Relaxed structures from a DFT study of an adatom of O on free-standing monolayer SnO

They can include metastable forms and reference structures, such as a clean host or a free molecule. Learned potentials proposed many of the starting structures, and made any amorphous part.

A slab (O51Sn50, charge +1, net moment 1 μB), relaxed in HSE06:
101
Lattice="18.8887 0 0 0 18.8887 0 0 0 18" pbc="T T F"
Sn 16.707 16.827 7.396
Sn 2.006 16.972 7.387
Sn 2.026 1.86 7.504
O 18.777 17.407 7.549
Sn 16.715 1.973 7.575
Sn 1.895 5.472 7.697
Sn 5.684 5.532 7.743
Sn 17.042 5.693 7.725
Sn 2.057 9.338 7.69
Sn 17.065 9.343 7.718
Sn 5.933 1.805 7.779
Sn 13.112 1.934 7.8
Sn 9.421 5.771 7.796
Sn 13.191 5.828 7.776
Sn 5.501 9.466 7.797
Sn 13.275 9.488 7.824
Sn 17.099 13.41 7.8
Sn 1.869 13.537 7.779
Sn 9.587 1.874 7.89
Sn 9.313 9.517 7.853
Sn 9.357 13.11 7.895
Sn 13.239 13.118 7.887
Sn 5.581 13.385 7.885
Sn 13.073 16.807 7.903
Sn 5.859 17.01 7.905
Sn 9.546 16.91 7.99
O 3.862 1.801 8.63
O 16.695 18.736 8.553
O 1.859 18.883 8.646
O 18.598 1.74 8.709
O 1.983 11.396 8.698
O 16.937 3.798 8.807
O 1.973 7.395 8.771
O 5.525 7.434 8.833
O 17.159 11.235 8.833
O 3.887 17.095 8.847
O 15.001 1.954 8.911
O 1.808 3.499 8.857
O 9.516 3.878 8.928
O 13.183 3.957 8.911
O 3.746 5.39 8.872
O 0.069 5.534 8.937
O 15.154 5.786 8.862
O 11.286 5.869 8.949
O 0.216 9.409 8.864
O 15.253 9.397 8.904
O 11.323 9.522 8.881
O 5.41 11.465 8.92
O 11.287 12.991 8.945
O 0.061 13.183 8.908
O 17.162 15.346 8.932
O 1.661 15.509 8.939
O 13.148 18.854 8.856
O 5.787 3.645 8.971
O 7.536 5.683 8.953
O 17.179 7.54 8.953
O 9.314 7.703 9.03
O 13.244 7.662 9.048
O 7.272 9.486 8.978
O 7.448 13.182 9.05
O 15.358 13.237 9.013
O 3.599 13.53 9.036
O 14.88 16.839 9.014
O 5.835 0.029 9.077
O 7.77 1.867 9.068
O 11.397 1.974 9.149
O 3.717 9.395 9.108
O 13.387 11.308 9.097
O 9.46 14.945 9.074
Sn 18.726 18.675 9.093
O 9.624 18.852 9.078
O 9.284 11.243 9.186
O 13.188 14.826 9.164
O 5.705 15.192 9.16
O 7.71 16.977 9.176
O 11.373 16.826 9.268
Sn 0.145 11.31 9.706
Sn 3.776 0.024 9.976
Sn 3.802 3.568 10.007
Sn 18.822 3.594 9.99
Sn 15.076 3.861 10.043
Sn 15.045 18.796 10
Sn 7.65 3.8 10.149
Sn 11.352 3.941 10.15
Sn 0.148 7.428 10.057
Sn 3.751 7.382 10.066
Sn 7.403 7.562 10.108
Sn 15.185 7.574 10.117
Sn 11.292 7.678 10.142
Sn 15.293 11.302 10.123
Sn 3.658 11.423 10.107
Sn 7.347 11.324 10.202
Sn 11.298 11.252 10.199
Sn 15.164 15.08 10.199
Sn 3.672 15.366 10.161
Sn 7.712 0.011 10.273
Sn 11.32 14.876 10.288
Sn 7.582 15.049 10.288
Sn 11.438 18.878 10.254
Sn 18.85 15.475 10.4
O 18.72 17.519 10.613

A slab (O51Sn50, charge +1, net moment 1 μB), relaxed in HSE06:
101
Lattice="18.8887 0 0 0 18.8887 0 0 0 18" pbc="T T F"
Sn 2.171 17.156 7.335
Sn 16.644 17.31 7.338
Sn 16.946 13.215 7.588
Sn 1.784 13.267 7.573
Sn 2.06 1.789 7.656
Sn 5.815 1.856 7.71
Sn 16.956 1.889 7.677
Sn 13.022 2.012 7.736
Sn 5.527 5.768 7.736
Sn 9.355 5.854 7.707
Sn 13.454 9.339 7.74
Sn 9.464 9.445 7.709
Sn 5.458 9.555 7.732
Sn 9.562 13.043 7.732
Sn 13.295 13.144 7.677
Sn 5.696 13.171 7.689
Sn 5.951 16.87 7.698
Sn 12.964 17.076 7.694
Sn 9.364 2.008 7.751
Sn 17.124 5.487 7.812
Sn 1.924 5.561 7.797
Sn 13.291 5.663 7.755
Sn 17.131 9.314 7.811
Sn 1.729 9.454 7.799
Sn 9.494 16.876 7.799
O 18.837 17.26 7.968
O 1.823 15.368 8.539
O 16.857 15.475 8.487
O 0.095 1.721 8.667
O 7.422 9.52 8.742
O 3.608 13.323 8.693
O 3.999 16.942 8.658
O 14.847 17.185 8.728
O 14.986 1.893 8.777
O 5.663 3.806 8.799
O 11.316 5.813 8.79
O 11.51 9.375 8.757
O 17.103 11.392 8.758
O 1.628 11.516 8.819
O 7.624 13.048 8.797
O 15.218 13.304 8.846
O 13.194 15.084 8.768
O 5.925 18.77 8.801
O 9.418 18.886 8.795
O 12.951 0.136 8.855
O 3.96 1.704 8.857
O 2.042 3.563 8.872
O 9.311 4.027 8.858
O 15.23 5.52 8.926
O 7.386 5.887 8.855
O 17.164 7.364 8.932
O 1.824 7.506 8.876
O 5.43 7.72 8.892
O 13.469 11.239 8.857
O 11.489 13.019 8.883
O 18.725 13.588 8.877
O 9.57 14.872 8.914
O 5.756 14.951 8.944
O 2.013 18.715 8.85
O 16.907 18.88 8.867
O 7.594 1.967 9.034
O 11.129 2.073 8.986
O 17.069 3.575 9.003
O 13.138 3.843 8.987
O 0.123 5.424 9.03
O 13.415 7.492 8.972
O 9.394 7.689 8.989
O 15.359 9.349 9.03
O 3.518 9.603 8.978
O 9.535 11.187 9.004
O 5.504 11.414 8.971
O 7.716 16.798 9.046
O 3.732 5.644 9.054
O 11.267 16.946 9.081
O 18.87 9.42 9.169
Sn 18.783 15.569 9.194
Sn 0.012 18.656 9.673
Sn 3.776 15.15 9.89
Sn 15.077 15.268 9.876
Sn 14.925 0.065 9.989
Sn 11.389 7.594 10.037
Sn 7.421 7.706 10.031
Sn 11.494 11.185 10.042
Sn 7.535 11.272 10.044
Sn 15.257 11.339 10.044
Sn 3.597 11.496 10.035
Sn 3.969 18.738 9.972
Sn 11.192 0.087 10.099
Sn 0.119 3.499 10.069
Sn 3.87 3.668 10.066
Sn 15.087 3.687 10.091
Sn 7.488 3.939 10.051
Sn 11.206 3.964 10.071
Sn 15.259 7.422 10.135
Sn 3.657 7.613 10.12
Sn 18.811 11.412 10.102
Sn 7.665 14.891 10.097
Sn 11.411 14.962 10.08
Sn 7.652 18.859 10.088
Sn 0.06 7.4 10.176
O 18.8 16.819 10.665

A slab (O51Sn50), relaxed in HSE06:
101
Lattice="18.8887 0 0 0 18.8887 0 0 0 18" pbc="T T F"
Sn 2.091 16.838 7.38
Sn 16.791 16.835 7.381
Sn 1.999 1.891 7.517
Sn 16.88 1.892 7.521
O 18.885 17.342 7.544
Sn 5.797 1.91 7.739
Sn 13.093 1.914 7.741
Sn 1.814 5.65 7.71
Sn 5.617 5.68 7.724
Sn 13.27 5.689 7.727
Sn 17.072 5.656 7.712
Sn 1.895 9.484 7.745
Sn 16.999 9.485 7.745
Sn 9.448 1.939 7.832
Sn 9.443 5.777 7.752
Sn 5.508 9.48 7.791
Sn 9.439 9.467 7.804
Sn 13.375 9.481 7.792
Sn 1.815 13.364 7.792
Sn 17.076 13.362 7.793
Sn 9.439 13.104 7.854
Sn 5.628 13.269 7.856
Sn 13.256 13.261 7.854
Sn 5.854 16.931 7.859
Sn 13.03 16.924 7.857
Sn 9.445 16.984 7.934
O 2.016 18.773 8.573
O 16.861 18.766 8.575
O 18.88 1.675 8.663
O 3.811 1.89 8.726
O 15.073 1.891 8.738
O 1.806 3.653 8.773
O 17.075 3.659 8.772
O 1.921 11.389 8.847
O 5.772 0.046 8.914
O 13.115 0.042 8.906
O 5.682 3.814 8.919
O 13.207 3.823 8.919
O 9.446 3.911 8.912
O 3.669 5.581 8.851
O 15.217 5.593 8.854
O 7.531 5.767 8.869
O 11.354 5.773 8.87
O 1.839 7.538 8.858
O 5.532 7.518 8.904
O 13.352 7.526 8.911
O 17.054 7.543 8.862
O 0.004 9.496 8.868
O 7.396 9.455 8.872
O 11.481 9.457 8.869
O 16.973 11.387 8.85
O 0.002 13.188 8.898
O 3.971 16.969 8.883
O 14.91 16.96 8.883
O 9.448 0.059 9.028
O 7.607 1.98 9.017
O 11.288 1.983 9.02
O -0.001 5.608 8.996
O 9.44 7.665 9.006
O 15.194 9.437 9.049
O 5.499 11.4 8.971
O 13.385 11.396 8.977
O 7.573 13.09 9.001
O 11.308 13.085 8.996
O 3.649 13.42 8.979
O 15.239 13.412 8.976
O 9.442 15.005 8.969
O 1.723 15.415 8.959
O 17.162 15.412 8.959
O 3.696 9.435 9.055
O 9.438 11.178 9.109
O 13.109 15.041 9.088
O 5.776 15.052 9.09
Sn 18.884 18.607 9.092
O 7.634 16.984 9.179
O 11.257 16.978 9.181
Sn 3.789 18.862 9.937
Sn 15.091 18.855 9.938
Sn 18.885 3.635 9.977
Sn 3.736 3.717 9.983
Sn 15.15 3.725 9.986
Sn 0.002 11.392 10.041
Sn 7.562 3.896 10.093
Sn 11.328 3.9 10.094
Sn 3.686 7.5 10.083
Sn 15.202 7.507 10.085
Sn 0.002 7.579 10.061
Sn 7.465 7.597 10.068
Sn 11.416 7.602 10.07
Sn 7.472 11.26 10.147
Sn 11.406 11.258 10.147
Sn 3.666 11.41 10.129
Sn 15.223 11.408 10.129
Sn 3.703 15.231 10.136
Sn 15.181 15.224 10.135
Sn 7.576 0.069 10.198
Sn 11.318 0.067 10.197
Sn 7.608 15 10.228
Sn 11.278 14.995 10.226
Sn -0.002 15.398 10.373
O 0.002 17.465 10.62

A slab (O51Sn50), relaxed in HSE06:
101
Lattice="18.8887 0 0 0 18.8887 0 0 0 18" pbc="T T F"
Sn 16.767 16.725 7.386
Sn 2.089 16.754 7.384
Sn 1.902 1.857 7.546
Sn 16.933 1.865 7.553
O 18.867 17.201 7.563
Sn 1.77 5.695 7.744
Sn 17.102 5.729 7.747
Sn 5.684 1.895 7.76
Sn 13.213 1.9 7.762
Sn 5.561 5.595 7.75
Sn 9.443 5.652 7.777
Sn 13.321 5.65 7.753
Sn 5.567 9.414 7.807
Sn 9.417 9.351 7.815
Sn 13.294 9.435 7.81
Sn 1.947 9.517 7.774
Sn 16.969 9.537 7.779
Sn 1.883 13.299 7.786
Sn 17.026 13.279 7.794
Sn 9.468 1.936 7.853
Sn 9.416 13.131 7.882
Sn 13.145 13.239 7.877
Sn 5.721 13.275 7.874
Sn 13.034 16.915 7.878
Sn 5.848 16.963 7.875
Sn 9.449 17.078 7.962
O 16.85 18.647 8.552
O 1.977 18.67 8.563
O 18.845 1.578 8.742
O 1.698 3.665 8.746
O 17.138 3.692 8.733
O 3.673 1.864 8.776
O 15.187 1.869 8.819
O 0.024 9.57 8.847
O 0.016 13.082 8.795
O 13.209 0.03 8.918
O 7.542 1.973 8.949
O 3.593 5.565 8.887
O 7.497 5.629 8.86
O 15.284 5.629 8.902
O 11.388 5.667 8.862
O 5.533 7.422 8.918
O 13.335 7.475 8.941
O 1.849 7.607 8.896
O 17.054 7.644 8.907
O 7.418 9.334 8.931
O 11.414 9.35 8.914
O 2.016 11.386 8.923
O 5.617 11.368 8.95
O 3.957 16.919 8.889
O 14.911 16.868 8.911
O 5.679 0.064 8.953
O 11.391 1.98 8.978
O 5.568 3.758 8.986
O 9.462 3.827 9.011
O 13.326 3.805 8.96
O 9.424 7.51 9.013
O 15.104 9.454 9.046
O 9.409 11.114 9.045
O 13.238 11.358 8.984
O 16.916 11.381 8.965
O 15.116 13.344 8.951
O 3.771 13.39 8.966
O 9.43 15.101 8.953
O 1.748 15.3 8.966
O 17.13 15.263 8.963
O 9.469 0.148 9.12
O 18.877 5.697 9.084
O 3.789 9.424 9.079
O 7.634 13.117 9.11
O 11.203 13.097 9.093
O 13.034 15.028 9.107
O 5.843 15.087 9.091
Sn 18.859 18.492 9.095
O 7.63 17.088 9.192
O 11.267 17.05 9.202
Sn 3.63 3.692 10.016
Sn 15.239 3.731 10.019
Sn 18.863 3.688 10.014
Sn 3.711 18.814 9.957
Sn 15.151 18.784 9.96
Sn 7.513 3.82 10.116
Sn 11.397 3.844 10.117
Sn 3.698 7.489 10.11
Sn 7.459 7.47 10.086
Sn 11.397 7.497 10.089
Sn 15.188 7.536 10.114
Sn 0.009 7.675 10.099
Sn 0.023 11.399 10.063
Sn 3.784 11.395 10.147
Sn 15.129 15.136 10.145
Sn 3.744 15.188 10.139
Sn 7.536 0.127 10.218
Sn 11.381 0.108 10.218
Sn 7.51 11.211 10.165
Sn 11.322 11.208 10.166
Sn 15.108 11.391 10.151
Sn 11.227 15.037 10.256
Sn 7.637 15.066 10.254
Sn 18.883 15.277 10.356
O 18.852 17.335 10.616

A slab (O51Sn50, charge -1, net moment 1 μB), relaxed in HSE06:
101
Lattice="18.8887 0 0 0 18.8887 0 0 0 18" pbc="T T F"
Sn 13.018 1.943 7.015
Sn 2.095 1.951 7.012
Sn 5.766 1.789 7.078
Sn 9.34 1.784 7.079
Sn 2.082 5.661 7.117
Sn 13.027 5.652 7.118
Sn 5.806 5.829 7.073
Sn 9.309 5.824 7.073
Sn 5.627 9.672 7.14
Sn 9.492 9.674 7.141
Sn 5.561 16.81 7.112
Sn 9.542 16.81 7.112
Sn 16.996 5.513 7.214
Sn 16.994 9.21 7.174
Sn 1.838 9.395 7.164
Sn 13.27 9.398 7.164
Sn 5.533 13.239 7.179
Sn 9.577 13.245 7.179
Sn 1.643 13.258 7.249
Sn 13.468 13.268 7.249
Sn 17 13.206 7.258
Sn 1.698 17.089 7.282
Sn 13.416 17.091 7.286
Sn 17.002 2.001 7.53
Sn 17.003 17.205 7.527
O 0.138 2.301 7.857
O 14.977 2.297 7.855
O 5.871 3.834 8.042
O 9.24 3.828 8.043
O 2.153 0.127 8.069
O 12.962 0.125 8.082
O 0.147 5.562 8.217
O 14.957 5.556 8.221
O 5.738 7.814 8.234
O 9.382 7.812 8.231
O 7.561 9.752 8.221
O 16.996 11.119 8.231
O 7.555 13.23 8.174
O 7.549 16.77 8.156
O 5.659 18.666 8.202
O 9.443 18.661 8.206
O 7.552 1.716 8.344
O 4.068 1.926 8.35
O 2.223 3.831 8.301
O 12.886 3.818 8.303
O 4.029 5.776 8.266
O 11.084 5.767 8.271
O 1.992 7.49 8.331
O 13.115 7.487 8.323
O 15.131 9.218 8.345
O 18.858 9.215 8.341
O 3.709 9.537 8.302
O 11.405 9.541 8.309
O 1.693 11.277 8.313
O 13.415 11.288 8.308
O 3.54 13.234 8.304
O 11.57 13.246 8.305
O 3.632 16.838 8.274
O 11.475 16.839 8.267
O 11.038 1.917 8.351
O 7.558 5.875 8.399
O 16.993 7.294 8.41
O 5.54 11.472 8.447
O 9.576 11.478 8.445
O 5.556 15.005 8.418
O 9.547 15.01 8.421
O 17.003 15.217 8.355
O 1.626 15.096 8.451
O 13.487 15.106 8.457
O 17 3.804 8.591
O 18.702 13.148 8.551
O 15.297 13.154 8.55
O 15.185 17.181 8.73
O 18.824 17.181 8.729
O 17.003 0.482 8.867
Sn 0.259 3.747 9.398
Sn 14.852 3.74 9.399
Sn 4.063 3.817 9.401
Sn 7.555 3.804 9.365
Sn 11.046 3.808 9.403
Sn 3.881 7.628 9.443
Sn 11.233 7.625 9.443
Sn 7.56 7.805 9.435
Sn 7.552 15.037 9.446
Sn 7.551 18.662 9.375
Sn 3.791 18.876 9.385
Sn 11.315 18.871 9.387
Sn 0.068 7.37 9.482
Sn 15.033 7.368 9.482
Sn 15.211 11.175 9.517
Sn 18.783 11.169 9.518
Sn 3.613 11.379 9.5
Sn 11.499 11.388 9.5
Sn 7.558 11.489 9.482
Sn 3.609 15.087 9.517
Sn 11.499 15.094 9.518
Sn 15.234 15.11 9.697
Sn 18.77 15.106 9.696
Sn 15.382 18.717 10.236
Sn 18.627 18.717 10.233
O 17.006 17.802 10.988

A slab (O51Sn50, charge -1, net moment 1 μB), relaxed in HSE06:
101
Lattice="18.8887 0 0 0 18.8887 0 0 0 18" pbc="T T F"
Sn 2.052 1.829 7.364
Sn 16.832 1.824 7.363
Sn 1.897 5.493 7.374
Sn 16.979 5.491 7.374
Sn 5.733 5.717 7.45
Sn 13.151 5.714 7.449
Sn 1.847 9.383 7.379
Sn 17.031 9.387 7.379
Sn 1.987 17.064 7.38
Sn 16.901 17.063 7.379
Sn 5.883 1.864 7.519
Sn 12.998 1.856 7.519
Sn 9.445 5.85 7.499
Sn 5.496 9.486 7.498
Sn 13.388 9.492 7.497
Sn 9.443 9.574 7.545
Sn 1.8 13.43 7.504
Sn 17.085 13.433 7.505
Sn 9.441 1.874 7.577
Sn 9.439 13.075 7.601
Sn 5.508 13.243 7.603
Sn 13.372 13.251 7.604
Sn 5.771 16.884 7.648
Sn 13.109 16.882 7.649
Sn 9.437 16.817 7.67
O 0 17.625 7.78
O 18.886 1.891 8.208
O 1.857 11.321 8.428
O 17.024 11.327 8.429
O 18.881 5.415 8.514
O 3.804 5.587 8.512
O 15.075 5.583 8.517
O 1.821 7.376 8.482
O 17.053 7.378 8.479
O 4.024 1.888 8.592
O 14.858 1.879 8.591
O 1.998 3.623 8.599
O 16.88 3.617 8.597
O 13.039 3.846 8.599
O 5.844 3.854 8.603
O 9.444 3.915 8.566
O 5.593 7.579 8.642
O 13.292 7.581 8.635
O 18.882 9.353 8.553
O 7.402 9.55 8.578
O 11.485 9.555 8.58
O -0.001 13.179 8.577
O 2.074 0.06 8.657
O 16.814 0.057 8.659
O 7.613 5.852 8.673
O 11.277 5.85 8.676
O 9.446 7.798 8.734
O 3.611 9.349 8.671
O 15.269 9.356 8.676
O 5.391 11.354 8.708
O 13.49 11.363 8.708
O 7.465 13.061 8.66
O 11.413 13.067 8.659
O 9.438 18.792 8.689
O 13.005 18.844 8.673
O 5.875 18.851 8.668
O 7.678 1.918 8.841
O 11.203 1.913 8.842
O 3.55 13.362 8.779
O 15.333 13.37 8.777
O 9.436 14.86 8.8
O 1.718 15.412 8.758
O 17.171 15.414 8.76
O 3.944 17.015 8.776
O 14.942 17.014 8.77
O 9.441 11.269 8.911
O 5.658 14.999 8.866
O 13.222 15.003 8.873
O 7.624 16.824 8.903
O 11.25 16.822 8.9
Sn -0.001 18.847 9.453
Sn 18.884 3.551 9.644
Sn 3.881 3.744 9.733
Sn 14.999 3.737 9.732
Sn 18.881 7.394 9.661
Sn 3.673 7.452 9.734
Sn 15.207 7.454 9.734
Sn 18.886 11.332 9.656
Sn 3.908 0.032 9.835
Sn 14.977 0.027 9.834
Sn 7.631 3.902 9.828
Sn 11.254 3.898 9.828
Sn 7.492 7.693 9.813
Sn 11.397 7.694 9.812
Sn 3.535 11.335 9.802
Sn 15.347 11.342 9.803
Sn 7.412 11.291 9.873
Sn 11.47 11.296 9.874
Sn 3.64 15.207 9.944
Sn 15.245 15.211 9.944
Sn 7.627 18.838 9.934
Sn 11.25 18.834 9.934
Sn 7.537 14.91 9.969
Sn 11.338 14.912 9.969
Sn 0 15.301 10.204
O 0.002 17.263 10.637

A slab (O51Sn50, charge -2), relaxed in HSE06:
101
Lattice="18.8887 0 0 0 18.8887 0 0 0 18" pbc="T T F"
Sn 2.01 17.108 7.066
Sn 2.049 2.152 7.196
Sn 5.558 1.967 7.421
Sn 16.943 5.619 7.426
Sn 1.863 5.881 7.422
Sn 16.789 9.499 7.441
Sn 17.172 1.698 7.532
Sn 9.371 1.887 7.538
Sn 13.242 5.482 7.525
Sn 9.492 5.588 7.541
Sn 5.779 5.902 7.457
Sn 13.139 9.441 7.521
Sn 1.882 9.553 7.5
Sn 16.85 13.292 7.481
Sn 5.589 16.908 7.478
Sn 13.335 1.774 7.602
Sn 5.775 9.497 7.608
Sn 9.603 9.483 7.583
Sn 9.44 13.279 7.604
Sn 13.18 13.455 7.605
Sn 17.219 16.96 7.578
Sn 9.357 17.126 7.574
Sn 13.247 17.08 7.646
O 2.498 0.132 7.71
Sn 5.683 13.207 7.694
Sn 1.822 13.279 7.718
O 18.73 12.775 8.23
O 0.247 2.138 8.282
O 0.351 17.236 8.265
O 16.995 3.68 8.526
O 5.669 3.999 8.473
O 3.851 5.975 8.457
O 18.743 9.521 8.482
O 3.588 16.688 8.485
O 5.482 18.844 8.549
O 7.329 1.914 8.625
O 11.336 1.877 8.607
O 2.002 4.12 8.607
O 18.77 5.737 8.569
O 13.157 7.391 8.58
O 9.619 7.51 8.627
O 16.861 7.617 8.555
O 3.804 9.421 8.612
O 16.667 11.326 8.619
O 13.161 11.459 8.558
O 3.79 2.141 8.68
O 9.351 3.678 8.749
O 11.343 5.452 8.695
O 15.136 5.591 8.657
O 7.653 5.74 8.705
O 1.779 7.67 8.681
O 14.887 9.401 8.718
O 7.781 9.468 8.727
O 9.598 11.379 8.738
O 5.825 15.135 8.652
O 9.353 15.197 8.672
O 15.176 17.031 8.71
O 7.509 17.128 8.716
O 11.189 17.125 8.746
O 9.325 0.152 8.792
O 15.214 1.735 8.756
O 13.322 3.644 8.77
O 5.832 7.682 8.82
O 1.962 11.328 8.773
O 7.606 13.157 8.826
O 11.317 13.394 8.782
O 15.001 13.398 8.806
O 17.133 15.104 8.77
O 11.434 9.441 8.86
O 5.748 11.221 8.885
O 13.149 15.314 8.88
O 17.181 18.801 8.904
O 13.211 18.872 8.859
O 3.954 13.228 8.965
O 1.633 14.623 9.329
Sn 3.574 0.057 9.507
Sn 0.089 3.761 9.639
Sn 3.822 4.032 9.715
Sn 18.745 7.627 9.717
Sn 18.719 11.314 9.714
Sn 7.343 0.073 9.821
Sn 15.254 3.665 9.828
Sn 7.438 3.809 9.788
Sn 11.407 7.445 9.846
Sn 15.048 7.496 9.779
Sn 3.775 7.643 9.802
Sn 14.953 11.389 9.836
Sn 11.266 0.073 9.903
Sn 11.349 3.649 9.863
Sn 7.723 7.588 9.878
Sn 7.677 11.312 9.948
Sn 11.413 11.434 9.89
Sn 7.532 15.2 9.882
Sn 15.177 15.234 9.947
Sn 11.238 15.262 9.925
Sn 3.793 11.299 9.952
Sn 3.574 15.127 9.981
Sn 0.159 18.382 10.036
Sn 15.265 18.82 9.962
Sn 18.632 14.79 10.417
O 18.461 16.7 10.934

A slab (O51Sn50, charge -2), relaxed in HSE06:
101
Lattice="18.8887 0 0 0 18.8887 0 0 0 18" pbc="T T F"
Sn 2.052 1.949 7.113
Sn 13.042 1.965 7.109
Sn 5.765 1.797 7.215
Sn 9.356 1.806 7.211
Sn 16.986 1.935 7.196
Sn 17.004 5.492 7.203
Sn 2.076 5.604 7.207
Sn 13.035 5.632 7.209
Sn 5.794 5.812 7.2
Sn 9.305 5.825 7.201
Sn 1.812 9.371 7.242
Sn 13.304 9.367 7.245
Sn 5.596 9.638 7.222
Sn 9.49 9.638 7.222
Sn 5.534 13.204 7.242
Sn 9.571 13.187 7.241
Sn 5.598 16.794 7.202
Sn 9.527 16.791 7.202
Sn 17.012 9.206 7.253
Sn 13.476 13.234 7.311
Sn 16.999 13.238 7.341
Sn 1.634 13.26 7.309
Sn 1.75 17.071 7.304
Sn 13.349 17.06 7.295
Sn 16.99 17.228 7.495
O 0.166 2.209 7.958
O 14.921 2.213 7.975
O 2.216 0.085 8.121
O 12.877 0.083 8.083
O 5.872 3.84 8.176
O 9.241 3.849 8.175
O 0.138 5.527 8.246
O 14.982 5.547 8.238
O 7.552 13.167 8.234
O 7.539 9.728 8.275
O 17.008 11.128 8.309
O 7.57 16.744 8.287
O 3.685 16.795 8.321
O 11.43 16.787 8.338
O 5.692 18.643 8.302
O 9.438 18.655 8.292
O 2.233 3.807 8.409
O 12.877 3.845 8.408
O 4.023 5.767 8.386
O 11.077 5.792 8.383
O 17.014 7.282 8.442
O 1.976 7.462 8.392
O 13.138 7.475 8.414
O 5.711 7.812 8.35
O 9.376 7.823 8.359
O 15.159 9.206 8.429
O 18.863 9.213 8.439
O 3.673 9.521 8.382
O 11.425 9.519 8.363
O 1.683 11.284 8.37
O 13.433 11.262 8.386
O 3.546 13.219 8.353
O 11.561 13.187 8.351
O 16.991 15.23 8.435
O 7.562 1.726 8.472
O 4.116 1.904 8.528
O 11.017 1.924 8.518
O 16.993 3.759 8.479
O 7.549 5.889 8.523
O 5.519 11.439 8.514
O 9.57 11.426 8.523
O 9.532 14.943 8.474
O 5.59 14.96 8.481
O 1.653 15.095 8.499
O 13.449 15.068 8.492
O 15.292 13.155 8.621
O 18.709 13.171 8.618
O 16.987 0.37 8.667
O 15.116 17.161 8.68
O 18.857 17.167 8.683
Sn 0.132 3.664 9.427
Sn 14.967 3.683 9.428
Sn 4.033 3.805 9.532
Sn 7.556 3.804 9.492
Sn 11.077 3.826 9.528
Sn 0.054 7.312 9.532
Sn 15.075 7.319 9.533
Sn 3.84 7.613 9.533
Sn 11.258 7.627 9.535
Sn 7.542 7.814 9.538
Sn 7.545 11.448 9.546
Sn 7.561 14.979 9.52
Sn 7.566 18.654 9.479
Sn 3.809 18.846 9.472
Sn 11.312 18.854 9.463
Sn 15.23 11.174 9.589
Sn 18.784 11.186 9.586
Sn 3.59 11.371 9.559
Sn 11.51 11.352 9.56
Sn 11.493 15.043 9.566
Sn 3.619 15.065 9.567
Sn 15.214 15.162 9.73
Sn 18.772 15.171 9.732
Sn 15.381 18.776 10.099
Sn 18.589 18.777 10.104
O 16.983 17.828 10.891

A slab (O51Sn50, charge +2), relaxed in r2SCAN+rVV10:
101
Lattice="18.7767 0 0 0 18.7767 0 0 0 18" pbc="T T F"
Sn 2.338 16.705 7.365
Sn 16.439 17.096 7.361
Sn 16.911 1.976 7.827
Sn 1.865 13.047 7.831
O -0.002 16.901 7.84
Sn 2.075 1.954 7.879
Sn 16.705 13.064 7.877
Sn 5.652 1.884 7.978
Sn 12.936 2 8.003
Sn 9.278 5.713 7.981
Sn 13.364 9.212 8.048
Sn 9.495 9.308 7.979
Sn 5.84 13.024 8.005
Sn 13.127 13.135 7.974
Sn 5.972 16.703 7.979
Sn 12.807 17.095 7.977
Sn 9.194 1.994 8.064
Sn 13.274 5.506 8.057
Sn 5.413 5.806 8.052
Sn 5.5 9.517 8.058
Sn 9.583 13.026 8.062
Sn 17.095 5.539 8.199
Sn 1.855 5.725 8.201
Sn 16.926 9.294 8.2
Sn 1.685 9.483 8.201
Sn 9.39 16.899 8.162
O 16.693 15.399 8.67
O 2.082 18.394 8.683
O 1.807 15.075 8.78
O 16.967 18.728 8.779
O 15.061 1.876 8.891
O 3.715 13.15 8.895
O 3.991 16.626 8.85
O 14.788 17.172 8.85
O 11.27 5.609 9.031
O 7.503 9.413 9.032
O 13.052 15.16 9.042
O 5.727 18.635 9.044
O 1.958 3.693 9.15
O 5.476 3.822 9.076
O 7.288 5.818 9.132
O 11.487 9.201 9.127
O 13.3 11.196 9.071
O 16.823 11.325 9.15
O 9.248 0.099 9.231
O 0.347 1.586 9.186
O 3.782 1.717 9.163
O 11.042 2.062 9.197
O 9.173 3.938 9.231
O 9.602 11.083 9.23
O 7.734 12.959 9.197
O 14.998 13.299 9.159
O 18.432 13.434 9.187
O 9.53 14.92 9.229
O 12.951 0.239 9.272
O 7.358 1.972 9.322
O 17.162 3.502 9.276
O 15.235 5.393 9.298
O 13.349 7.29 9.261
O 9.386 7.511 9.256
O 5.426 7.73 9.26
O 3.543 9.629 9.305
O 1.617 11.519 9.278
O 11.42 13.047 9.317
O 5.827 14.784 9.276
Sn 18.641 15.407 9.302
Sn 0.131 18.391 9.305
O 13.142 3.705 9.354
O 16.994 7.401 9.355
O 1.787 7.618 9.354
O 5.633 11.319 9.355
O 7.612 16.768 9.433
O 11.167 17.029 9.432
O 0.103 5.548 9.529
O 3.661 5.734 9.455
O 15.117 9.284 9.45
O 18.679 9.472 9.529
Sn 14.956 15.269 10.114
Sn 3.823 18.528 10.118
Sn 14.951 0.087 10.162
Sn 3.828 14.936 10.165
Sn 11.34 7.402 10.341
Sn 7.435 7.62 10.342
Sn 7.44 0.021 10.44
Sn 15.092 3.569 10.394
Sn 3.771 3.727 10.406
Sn 7.324 3.927 10.369
Sn 11.13 3.879 10.385
Sn 7.647 11.143 10.385
Sn 11.454 11.092 10.365
Sn 15.006 11.293 10.403
Sn 3.684 11.454 10.397
Sn 11.34 14.998 10.438
Sn 11.102 0.197 10.474
Sn 0.172 3.558 10.479
Sn 15.108 7.335 10.529
Sn 3.67 7.685 10.531
Sn 18.606 11.461 10.481
Sn 7.679 14.823 10.475
Sn 0.002 7.51 10.639
O 18.77 16.898 10.609
